Relaxed structures from a DFT study of Ru at the coincidence interface of Cu(001) with TiN(001)

They can include metastable forms and reference structures, such as a clean host or a free molecule. Learned potentials proposed many of the starting structures, and made any amorphous part.

A slab (Cu104N36RuTi36, net moment 1.6 μB), relaxed in r2SCAN with the first 31 atoms held:
177
Lattice="-7.5849 5.0566 0 -5.0566 -7.5849 0 0 0 35.75" pbc="T T F"
Ti -5.434 -5.484 12.796
N -3.381 -5.057 12.801
Ti -8.009 -3.838 12.8
Ti -3.754 -2.96 12.795
Ti -10.541 -2.147 12.797
Ti -6.322 -1.265 12.835
Ti -2.104 -0.383 12.797
N -0.001 -0.001 12.756
Ti -8.89 0.43 12.795
Ti -4.635 1.309 12.8
N -2.529 1.681 12.799
N -9.263 2.527 12.801
Ti -7.211 2.954 12.796
N -5.06 3.374 12.799
N -5.921 -3.395 12.881
N -8.451 -1.667 12.879
N -4.193 -0.863 12.879
N -6.724 0.865 12.881
Cu -6.232 -3.709 14.977
Cu -8.767 -1.352 14.977
Cu -3.877 -1.178 14.977
Cu -6.413 1.179 14.977
Cu -6.346 -6.317 15.24
Cu -1.272 -1.289 15.243
Cu -11.373 -1.241 15.243
Cu -6.299 3.787 15.24
Cu -8.835 -3.83 15.317
Cu -3.756 -3.778 15.316
Cu -8.888 1.248 15.316
Cu -3.809 1.3 15.317
Cu -6.322 -1.265 15.42
N -5.481 -5.479 6.497
N -8.009 -3.791 6.499
N -3.796 -2.95 6.499
N -10.537 -2.106 6.498
N -6.323 -1.264 6.511
N -2.108 -0.422 6.498
N -8.849 0.421 6.499
N -4.637 1.262 6.499
N -7.165 2.95 6.497
Ti -7.588 -5.896 6.649
Ti -3.369 -5.055 6.648
Ti -1.691 -2.529 6.649
Ti -0.002 0 6.64
Ti -5.058 3.368 6.649
Ti -5.9 -3.367 6.661
Ti -8.425 -1.688 6.661
Ti -4.221 -0.841 6.661
Ti -6.746 0.839 6.661
N -3.371 -5.058 8.605
N -5.9 -3.368 8.628
N -1.689 -2.528 8.605
N -8.426 -1.687 8.629
N -4.219 -0.842 8.629
N -0.002 0 8.594
N -6.745 0.839 8.628
N -2.53 1.687 8.606
N -5.059 3.369 8.606
Ti -5.478 -5.474 8.655
Ti -8.005 -3.791 8.66
Ti -3.796 -2.947 8.66
Ti -10.532 -2.109 8.656
Ti -6.323 -1.264 8.675
Ti -2.114 -0.42 8.656
Ti -8.85 0.418 8.66
Ti -4.64 1.263 8.66
Ti -7.167 2.945 8.655
Ti -5.904 -3.371 10.73
Ti -1.688 -2.526 10.706
Ti -8.428 -1.686 10.731
Ti -4.217 -0.844 10.731
Ti -10.957 -0.004 10.706
Ti -0.002 -0.001 10.709
Ti -6.742 0.841 10.73
Ti -2.529 1.686 10.708
Ti -5.06 3.37 10.707
N -5.477 -5.478 10.764
N -8.006 -3.791 10.775
N -3.797 -2.949 10.774
N -10.535 -2.11 10.765
N -6.323 -1.265 10.804
N -2.111 -0.419 10.765
N -8.849 0.419 10.773
N -4.639 1.261 10.776
N -7.169 2.948 10.764
Cu -7.554 -5.036 17
Cu -5.082 -5.043 16.962
Cu -7.584 -2.554 16.998
Cu -10.1 -2.506 16.962
Cu -5.033 -2.526 16.998
Cu -2.552 -2.498 17.002
Cu -10.094 -0.032 17.002
Cu -7.612 -0.004 16.999
Cu -5.062 0.024 17.001
Cu -2.545 -0.024 16.963
Cu -0.002 -0.001 16.989
Cu -7.564 2.513 16.961
Cu -5.091 2.505 17.001
Cu -6.326 -6.327 18.771
Cu -8.861 -3.797 18.777
Cu -6.313 -3.789 18.788
Cu -3.791 -3.805 18.777
Cu -11.385 -1.262 18.768
Cu -8.847 -1.276 18.787
Cu -6.323 -1.267 18.784
Cu -3.799 -1.255 18.79
Cu -1.261 -1.269 18.772
Cu -8.854 1.276 18.777
Cu -6.335 1.258 18.79
Cu -3.782 1.267 18.779
Cu -6.319 3.796 18.77
Cu -7.584 -5.054 20.574
Cu -5.061 -5.064 20.569
Cu -10.122 -2.526 20.569
Cu -7.591 -2.535 20.575
Cu -5.053 -2.533 20.573
Cu -2.533 -2.529 20.573
Cu -10.114 -0.006 20.568
Cu -7.597 -0.001 20.574
Cu -5.06 0.005 20.571
Cu -2.523 -0.003 20.571
Cu -7.585 2.534 20.574
Cu -5.06 2.527 20.569
Cu -7.584 5.055 20.565
Cu -6.326 -1.265 22.345
Cu -6.318 -6.326 22.36
Cu -8.857 -3.792 22.359
Cu -6.318 -3.795 22.36
Cu -3.792 -3.802 22.361
Cu -11.381 -1.265 22.363
Cu -8.857 -1.268 22.366
Cu -3.795 -1.266 22.355
Cu -1.262 -1.264 22.359
Cu -8.857 1.265 22.356
Cu -6.327 1.264 22.355
Cu -3.792 1.262 22.352
Cu -6.322 3.796 22.364
Cu -7.586 -5.06 24.134
Cu -7.58 -2.528 24.141
Cu -5.055 -2.527 24.142
Cu -2.528 -2.528 24.148
Cu -7.593 -0.001 24.144
Cu -5.063 -0.003 24.14
Cu -2.533 -0.003 24.144
Cu -5.064 2.52 24.142
Cu -5.056 -5.063 24.16
Cu -10.12 -2.526 24.157
Cu -10.115 0 24.161
Cu -0.003 -0.001 24.161
Cu -7.589 2.526 24.15
Cu -6.335 -6.317 25.946
Cu -8.847 -3.802 25.913
Cu -6.316 -3.795 25.938
Cu -3.792 -3.79 25.945
Cu -6.323 -1.265 25.936
Cu -3.794 -1.261 25.94
Cu -6.335 1.254 25.943
Cu -3.803 1.26 25.933
Cu -11.378 -1.266 25.971
Cu -8.85 -1.27 25.95
Cu -1.263 -1.259 25.951
Cu -8.854 1.263 25.956
Cu -6.324 3.79 25.95
Cu -7.623 -5.036 27.677
Cu -5.11 -5.025 27.702
Cu -7.53 -2.534 27.694
Cu -5.036 -2.524 27.678
Cu -2.517 -2.497 27.681
Cu -7.592 -0.014 27.692
Cu -5.073 -0.019 27.678
Cu -2.559 0.018 27.68
Cu -0.062 -0.021 27.735
Cu -10.105 0.059 27.737
Cu -7.579 2.519 27.693
Cu -5.067 2.474 27.69
Ru -10.072 -2.571 27.801
Cu -11.444 -1.209 29.304

A slab (Cu104N36RuTi36, net moment 1.6 μB), relaxed in r2SCAN with the first 31 atoms held:
177
Lattice="-7.5849 5.0566 0 -5.0566 -7.5849 0 0 0 35.75" pbc="T T F"
Ti -5.434 -5.484 12.796
N -3.381 -5.057 12.801
Ti -8.009 -3.838 12.8
Ti -3.754 -2.96 12.795
Ti -10.541 -2.147 12.797
Ti -6.322 -1.265 12.835
Ti -2.104 -0.383 12.797
N -0.001 -0.001 12.756
Ti -8.89 0.43 12.795
Ti -4.635 1.309 12.8
N -2.529 1.681 12.799
N -9.263 2.527 12.801
Ti -7.211 2.954 12.796
N -5.06 3.374 12.799
N -5.921 -3.395 12.881
N -8.451 -1.667 12.879
N -4.193 -0.863 12.879
N -6.724 0.865 12.881
Cu -6.232 -3.709 14.977
Cu -8.767 -1.352 14.977
Cu -3.877 -1.178 14.977
Cu -6.413 1.179 14.977
Cu -6.346 -6.317 15.24
Cu -1.272 -1.289 15.243
Cu -11.373 -1.241 15.243
Cu -6.299 3.787 15.24
Cu -8.835 -3.83 15.317
Cu -3.756 -3.778 15.316
Cu -8.888 1.248 15.316
Cu -3.809 1.3 15.317
Cu -6.322 -1.265 15.42
N -5.481 -5.482 6.498
N -8.009 -3.794 6.499
N -3.796 -2.953 6.499
N -10.537 -2.109 6.498
N -6.323 -1.267 6.511
N -2.108 -0.425 6.498
N -8.849 0.419 6.499
N -4.637 1.259 6.5
N -7.165 2.947 6.498
Ti -1.691 -2.532 6.649
Ti -10.954 -0.002 6.649
Ti -0.002 -0.003 6.641
Ti -2.531 1.686 6.649
Ti -5.058 3.364 6.649
Ti -5.9 -3.37 6.661
Ti -8.425 -1.691 6.661
Ti -4.22 -0.844 6.662
Ti -6.746 0.835 6.662
N -5.9 -3.371 8.629
N -1.689 -2.53 8.606
N -8.426 -1.689 8.629
N -4.219 -0.844 8.629
N -10.956 -0.004 8.605
N -0.002 -0.002 8.594
N -6.745 0.837 8.629
N -2.53 1.684 8.606
N -5.059 3.367 8.606
Ti -5.478 -5.476 8.656
Ti -8.005 -3.793 8.66
Ti -3.796 -2.949 8.661
Ti -10.532 -2.111 8.656
Ti -6.323 -1.267 8.675
Ti -2.114 -0.423 8.656
Ti -8.85 0.416 8.661
Ti -4.64 1.26 8.661
Ti -7.167 2.943 8.656
Ti -5.904 -3.372 10.73
Ti -1.688 -2.527 10.707
Ti -8.428 -1.687 10.732
Ti -4.217 -0.845 10.732
Ti -10.957 -0.005 10.707
Ti -0.002 -0.002 10.709
Ti -6.742 0.84 10.73
Ti -2.529 1.684 10.707
Ti -5.06 3.369 10.708
N -5.477 -5.479 10.764
N -8.006 -3.792 10.775
N -3.797 -2.95 10.774
N -10.535 -2.111 10.765
N -6.323 -1.266 10.804
N -2.111 -0.42 10.765
N -8.849 0.418 10.773
N -4.639 1.26 10.776
N -7.169 2.947 10.764
Cu -7.554 -5.036 17
Cu -5.082 -5.043 16.962
Cu -7.584 -2.555 16.998
Cu -10.1 -2.507 16.962
Cu -5.034 -2.527 16.999
Cu -2.552 -2.498 17.002
Cu -10.093 -0.033 17.002
Cu -7.612 -0.004 16.999
Cu -5.062 0.023 17.002
Cu -2.546 -0.025 16.963
Cu -0.003 -0.002 16.988
Cu -7.564 2.513 16.961
Cu -5.091 2.505 17.001
Cu -6.326 -6.328 18.771
Cu -8.862 -3.798 18.777
Cu -6.314 -3.79 18.789
Cu -3.792 -3.807 18.777
Cu -11.386 -1.263 18.768
Cu -8.847 -1.277 18.788
Cu -6.324 -1.268 18.783
Cu -3.798 -1.256 18.79
Cu -1.261 -1.27 18.771
Cu -8.855 1.276 18.778
Cu -6.336 1.258 18.789
Cu -3.783 1.268 18.778
Cu -6.321 3.797 18.77
Cu -7.585 -5.057 20.574
Cu -5.061 -5.066 20.569
Cu -10.123 -2.526 20.568
Cu -7.59 -2.537 20.576
Cu -5.052 -2.533 20.571
Cu -2.535 -2.531 20.573
Cu -10.115 -0.006 20.568
Cu -7.596 -0.003 20.571
Cu -5.059 0.003 20.569
Cu -2.525 -0.005 20.568
Cu -0.002 -0.001 20.568
Cu -7.585 2.533 20.573
Cu -5.063 2.524 20.568
Cu -6.325 -1.267 22.346
Cu -6.323 -6.325 22.363
Cu -8.859 -3.795 22.352
Cu -6.32 -3.796 22.357
Cu -3.795 -3.802 22.36
Cu -11.382 -1.266 22.363
Cu -8.855 -1.27 22.364
Cu -3.797 -1.265 22.356
Cu -1.265 -1.266 22.355
Cu -8.855 1.262 22.352
Cu -6.326 1.261 22.356
Cu -3.793 1.261 22.352
Cu -6.323 3.793 22.363
Cu -7.594 -5.055 24.143
Cu -7.584 -2.536 24.142
Cu -5.061 -2.532 24.142
Cu -2.531 -2.528 24.143
Cu -7.591 -0.004 24.142
Cu -5.062 -0.004 24.141
Cu -2.531 -0.004 24.143
Cu -7.592 2.52 24.145
Cu -5.06 2.524 24.143
Cu -5.063 -5.06 24.155
Cu -10.115 -2.533 24.155
Cu -10.115 -0.001 24.154
Cu -0.004 -0.007 24.155
Cu -6.326 -6.325 25.941
Cu -8.854 -3.784 25.949
Cu -6.325 -3.809 25.949
Cu -3.798 -3.797 25.943
Cu -11.382 -1.268 25.938
Cu -8.853 -1.268 25.943
Cu -6.327 -1.274 25.933
Cu -3.794 -1.268 25.934
Cu -6.33 1.259 25.935
Cu -3.796 1.264 25.933
Cu -6.323 3.788 25.943
Cu -1.258 -1.27 25.95
Cu -8.865 1.26 25.951
Cu -7.616 -5.065 27.688
Cu -5.099 -5.057 27.712
Cu -5.057 -2.566 27.694
Cu -10.082 -2.536 27.712
Cu -7.564 -2.529 27.688
Cu -2.538 -2.507 27.688
Cu -10.114 0.031 27.712
Cu -7.622 -0.01 27.695
Cu -2.501 0.001 27.695
Cu -7.585 2.499 27.689
Cu -5.065 2.556 27.693
Cu -7.595 5.016 27.709
Ru -5.062 -0.006 27.768
Cu -11.386 -1.27 29.257

A slab (Cu104N36RuTi36, net moment 1.7 μB), relaxed in r2SCAN with the first 31 atoms held:
177
Lattice="-7.5849 5.0566 0 -5.0566 -7.5849 0 0 0 35.75" pbc="T T F"
Ti -5.434 -5.484 12.796
N -3.381 -5.057 12.801
Ti -8.009 -3.838 12.8
Ti -3.754 -2.96 12.795
Ti -10.541 -2.147 12.797
Ti -6.322 -1.265 12.835
Ti -2.104 -0.383 12.797
N -0.001 -0.001 12.756
Ti -8.89 0.43 12.795
Ti -4.635 1.309 12.8
N -2.529 1.681 12.799
N -9.263 2.527 12.801
Ti -7.211 2.954 12.796
N -5.06 3.374 12.799
N -5.921 -3.395 12.881
N -8.451 -1.667 12.879
N -4.193 -0.863 12.879
N -6.724 0.865 12.881
Cu -6.232 -3.709 14.977
Cu -8.767 -1.352 14.977
Cu -3.877 -1.178 14.977
Cu -6.413 1.179 14.977
Cu -6.346 -6.317 15.24
Cu -1.272 -1.289 15.243
Cu -11.373 -1.241 15.243
Cu -6.299 3.787 15.24
Cu -8.835 -3.83 15.317
Cu -3.756 -3.778 15.316
Cu -8.888 1.248 15.316
Cu -3.809 1.3 15.317
Cu -6.322 -1.265 15.42
N -5.481 -5.482 6.498
N -8.009 -3.794 6.499
N -3.796 -2.953 6.499
N -10.537 -2.109 6.498
N -6.323 -1.267 6.511
N -2.108 -0.425 6.498
N -8.849 0.418 6.499
N -4.637 1.259 6.5
N -7.165 2.947 6.498
Ti -1.691 -2.532 6.649
Ti -10.954 -0.002 6.649
Ti -0.002 -0.003 6.641
Ti -2.531 1.686 6.649
Ti -5.058 3.364 6.649
Ti -5.9 -3.37 6.661
Ti -8.425 -1.691 6.662
Ti -4.221 -0.844 6.661
Ti -6.746 0.835 6.662
N -5.9 -3.371 8.628
N -1.689 -2.53 8.606
N -8.426 -1.689 8.629
N -4.219 -0.844 8.629
N -10.956 -0.004 8.605
N -0.002 -0.002 8.594
N -6.745 0.837 8.629
N -2.53 1.684 8.606
N -5.059 3.367 8.606
Ti -5.478 -5.476 8.656
Ti -8.005 -3.794 8.66
Ti -3.796 -2.949 8.66
Ti -10.532 -2.111 8.656
Ti -6.322 -1.267 8.675
Ti -2.114 -0.423 8.656
Ti -8.85 0.416 8.661
Ti -4.64 1.26 8.661
Ti -7.167 2.943 8.655
Ti -5.904 -3.372 10.73
Ti -1.688 -2.527 10.706
Ti -8.428 -1.687 10.732
Ti -4.217 -0.845 10.731
Ti -10.957 -0.005 10.707
Ti -0.002 -0.002 10.709
Ti -6.741 0.84 10.73
Ti -2.529 1.684 10.708
Ti -5.06 3.369 10.708
N -5.477 -5.479 10.764
N -8.006 -3.792 10.775
N -3.797 -2.95 10.773
N -10.535 -2.111 10.765
N -6.323 -1.266 10.804
N -2.111 -0.421 10.765
N -8.849 0.418 10.774
N -4.639 1.26 10.776
N -7.169 2.947 10.764
Cu -7.554 -5.035 17
Cu -5.082 -5.042 16.962
Cu -7.584 -2.554 16.998
Cu -10.1 -2.506 16.962
Cu -5.033 -2.526 16.999
Cu -2.552 -2.497 17.002
Cu -10.094 -0.031 17.003
Cu -7.612 -0.003 16.999
Cu -5.062 0.024 17.001
Cu -2.546 -0.024 16.963
Cu -0.002 -0.001 16.989
Cu -7.563 2.513 16.961
Cu -5.091 2.506 17.002
Cu -6.326 -6.325 18.77
Cu -8.862 -3.795 18.777
Cu -6.313 -3.787 18.789
Cu -3.792 -3.805 18.777
Cu -11.385 -1.262 18.769
Cu -8.847 -1.275 18.788
Cu -6.324 -1.265 18.784
Cu -3.798 -1.255 18.79
Cu -1.26 -1.268 18.771
Cu -8.855 1.277 18.778
Cu -6.335 1.26 18.79
Cu -3.783 1.269 18.778
Cu -6.32 3.798 18.771
Cu -7.585 -5.054 20.571
Cu -5.061 -5.063 20.57
Cu -10.123 -2.524 20.569
Cu -7.589 -2.534 20.576
Cu -5.052 -2.531 20.575
Cu -2.534 -2.526 20.572
Cu -10.115 -0.003 20.57
Cu -7.596 0.001 20.573
Cu -5.057 0.006 20.569
Cu -2.523 -0.002 20.569
Cu -0.003 0.003 20.567
Cu -7.584 2.536 20.574
Cu -5.061 2.528 20.572
Cu -6.324 -1.263 22.346
Cu -6.323 -6.32 22.364
Cu -8.856 -3.791 22.355
Cu -6.321 -3.793 22.359
Cu -3.793 -3.798 22.36
Cu -11.382 -1.263 22.364
Cu -8.855 -1.266 22.364
Cu -3.794 -1.262 22.358
Cu -1.265 -1.262 22.359
Cu -8.855 1.268 22.356
Cu -6.325 1.265 22.354
Cu -3.789 1.264 22.354
Cu -6.324 3.799 22.362
Cu -7.591 -5.048 24.146
Cu -7.583 -2.528 24.146
Cu -5.058 -2.524 24.142
Cu -2.532 -2.527 24.146
Cu -7.588 0.001 24.142
Cu -5.064 0.002 24.141
Cu -2.531 0.002 24.147
Cu -7.589 2.528 24.145
Cu -5.06 2.525 24.141
Cu -5.063 -5.054 24.156
Cu -10.115 -2.529 24.157
Cu -10.115 0.001 24.156
Cu -0.002 0 24.157
Cu -6.325 -6.314 25.946
Cu -8.857 -3.784 25.947
Cu -3.8 -3.795 25.947
Cu -11.38 -1.265 25.944
Cu -8.85 -1.265 25.945
Cu -6.323 -1.263 25.939
Cu -3.796 -1.258 25.938
Cu -1.264 -1.263 25.946
Cu -8.858 1.26 25.945
Cu -6.332 1.266 25.941
Cu -3.8 1.271 25.934
Cu -6.317 3.785 25.946
Cu -6.315 -3.787 25.951
Cu -7.605 -5.004 27.7
Cu -5.097 -5.036 27.72
Cu -10.079 -2.557 27.713
Cu -7.565 -2.51 27.683
Cu -5.042 -2.509 27.689
Cu -2.529 -2.55 27.697
Cu -10.103 0.015 27.709
Cu -7.596 0.006 27.68
Cu -5.108 0.002 27.695
Cu -7.595 2.52 27.688
Cu -5.058 2.507 27.688
Cu -7.578 5.017 27.721
Ru -2.551 0.017 27.783
Cu -11.382 -1.269 29.251

A slab (Cu105N36RuTi36), relaxed in r2SCAN with the first 31 atoms held:
178
Lattice="-7.5849 5.0566 0 -5.0566 -7.5849 0 0 0 35.75" pbc="T T F"
Ti -5.434 -5.484 12.796
N -3.381 -5.057 12.801
Ti -8.009 -3.838 12.8
Ti -3.754 -2.96 12.795
Ti -10.541 -2.147 12.797
Ti -6.322 -1.265 12.835
Ti -2.104 -0.383 12.797
N -0.001 -0.001 12.756
Ti -8.89 0.43 12.795
Ti -4.635 1.309 12.8
N -2.529 1.681 12.799
N -9.263 2.527 12.801
Ti -7.211 2.954 12.796
N -5.06 3.374 12.799
N -5.921 -3.395 12.881
N -8.451 -1.667 12.879
N -4.193 -0.863 12.879
N -6.724 0.865 12.881
Cu -6.232 -3.709 14.977
Cu -8.767 -1.352 14.977
Cu -3.877 -1.178 14.977
Cu -6.413 1.179 14.977
Cu -6.346 -6.317 15.24
Cu -1.272 -1.289 15.243
Cu -11.373 -1.241 15.243
Cu -6.299 3.787 15.24
Cu -8.835 -3.83 15.317
Cu -3.756 -3.778 15.316
Cu -8.888 1.248 15.316
Cu -3.809 1.3 15.317
Cu -6.322 -1.265 15.42
Ru -7.265 3.469 4.831
Ti -5.061 -7.57 6.443
N -5.482 -5.472 6.494
N -8.02 -3.793 6.498
N -3.785 -2.946 6.498
N -10.505 -2.06 6.543
N -6.319 -1.282 6.504
N -2.155 -0.393 6.542
N -8.85 0.41 6.508
N -4.631 1.253 6.508
Ti -1.707 -2.551 6.568
N -7.15 2.867 6.647
Ti -5.034 3.353 6.567
Ti -5.902 -3.351 6.663
Ti -8.432 -1.686 6.671
Ti -4.215 -0.839 6.67
Ti -10.948 0.002 6.651
Ti -6.734 0.768 6.652
Ti -2.537 1.687 6.651
N -5.06 -7.579 8.582
N -5.899 -3.373 8.625
N -1.693 -2.533 8.586
Ti -10.574 -2.145 8.648
N -8.433 -1.687 8.63
N -4.212 -0.839 8.63
Ti -2.061 -0.436 8.648
N -10.955 -0.004 8.604
N -6.742 0.826 8.627
N -2.53 1.683 8.605
Ti -7.169 2.96 8.626
N -5.053 3.366 8.586
Ti -5.476 -5.489 8.653
Ti -8.006 -3.79 8.666
Ti -3.797 -2.945 8.668
Ti -6.321 -1.271 8.684
Ti -8.847 0.438 8.662
Ti -4.649 1.28 8.661
Ti -5.902 -3.375 10.721
Ti -1.693 -2.53 10.724
Ti -8.429 -1.686 10.73
Ti -4.216 -0.845 10.73
Ti -10.956 -0.003 10.701
Ti -0.002 0.001 10.737
Ti -6.742 0.842 10.731
Ti -2.53 1.686 10.703
N -7.169 2.948 10.743
Ti -5.056 3.369 10.725
N -5.474 -5.487 10.76
N -8.01 -3.792 10.774
N -3.793 -2.949 10.773
N -10.536 -2.11 10.762
N -6.322 -1.265 10.808
N -2.11 -0.419 10.763
N -8.849 0.417 10.776
N -4.637 1.26 10.778
Cu -7.554 -5.036 16.999
Cu -5.082 -5.043 16.961
Cu -7.584 -2.554 16.998
Cu -10.1 -2.507 16.962
Cu -5.034 -2.526 16.999
Cu -2.552 -2.497 17.001
Cu -10.093 -0.032 17.002
Cu -7.612 -0.004 16.999
Cu -5.062 0.024 17.002
Cu -2.545 -0.024 16.963
Cu -0.002 -0.001 16.988
Cu -7.563 2.513 16.961
Cu -5.091 2.505 17.001
Cu -6.325 -6.327 18.771
Cu -8.862 -3.797 18.777
Cu -6.313 -3.789 18.788
Cu -3.791 -3.806 18.776
Cu -11.385 -1.262 18.768
Cu -8.847 -1.276 18.788
Cu -6.324 -1.266 18.783
Cu -3.798 -1.255 18.791
Cu -1.26 -1.269 18.771
Cu -8.855 1.276 18.777
Cu -6.335 1.259 18.79
Cu -3.782 1.268 18.779
Cu -6.32 3.797 18.771
Cu -7.583 -5.055 20.573
Cu -5.06 -5.064 20.569
Cu -10.123 -2.525 20.569
Cu -7.59 -2.535 20.576
Cu -5.053 -2.533 20.573
Cu -2.534 -2.53 20.573
Cu -10.114 -0.004 20.569
Cu -7.597 -0.001 20.573
Cu -5.059 0.005 20.57
Cu -2.522 -0.004 20.57
Cu -0.001 0.001 20.569
Cu -7.585 2.534 20.573
Cu -5.061 2.527 20.57
Cu -6.325 -1.265 22.345
Cu -6.321 -6.322 22.364
Cu -8.857 -3.793 22.355
Cu -6.32 -3.795 22.359
Cu -3.794 -3.8 22.361
Cu -11.381 -1.264 22.364
Cu -8.855 -1.268 22.365
Cu -3.796 -1.264 22.355
Cu -1.264 -1.265 22.357
Cu -8.855 1.265 22.355
Cu -6.325 1.264 22.355
Cu -3.79 1.263 22.351
Cu -6.323 3.795 22.363
Cu -7.592 -5.054 24.145
Cu -7.583 -2.532 24.145
Cu -5.059 -2.526 24.142
Cu -2.531 -2.526 24.146
Cu -7.586 -0.002 24.142
Cu -5.061 -0.001 24.141
Cu -2.533 -0.001 24.144
Cu -7.59 2.523 24.147
Cu -5.059 2.523 24.143
Cu -5.061 -5.056 24.155
Cu -10.115 -2.531 24.155
Cu -10.113 0 24.154
Cu -0.004 -0.003 24.156
Cu -6.326 -6.32 25.942
Cu -8.857 -3.789 25.946
Cu -6.319 -3.797 25.946
Cu -3.795 -3.793 25.943
Cu -11.381 -1.264 25.939
Cu -8.85 -1.268 25.943
Cu -6.322 -1.266 25.939
Cu -3.796 -1.262 25.939
Cu -1.263 -1.262 25.945
Cu -8.857 1.259 25.946
Cu -6.326 1.26 25.939
Cu -3.797 1.264 25.938
Cu -6.324 3.79 25.943
Cu -7.602 -5.055 27.676
Cu -5.088 -5.033 27.706
Cu -10.091 -2.554 27.707
Cu -7.574 -2.532 27.676
Cu -5.054 -2.518 27.675
Cu -2.529 -2.515 27.676
Cu -10.093 0.025 27.707
Cu -7.578 -0.006 27.676
Cu -5.06 -0.001 27.674
Cu -2.542 0.003 27.677
Cu -0.028 -0.028 27.704
Cu -7.59 2.514 27.677
Cu -5.065 2.516 27.674
Cu -11.384 -1.266 29.242
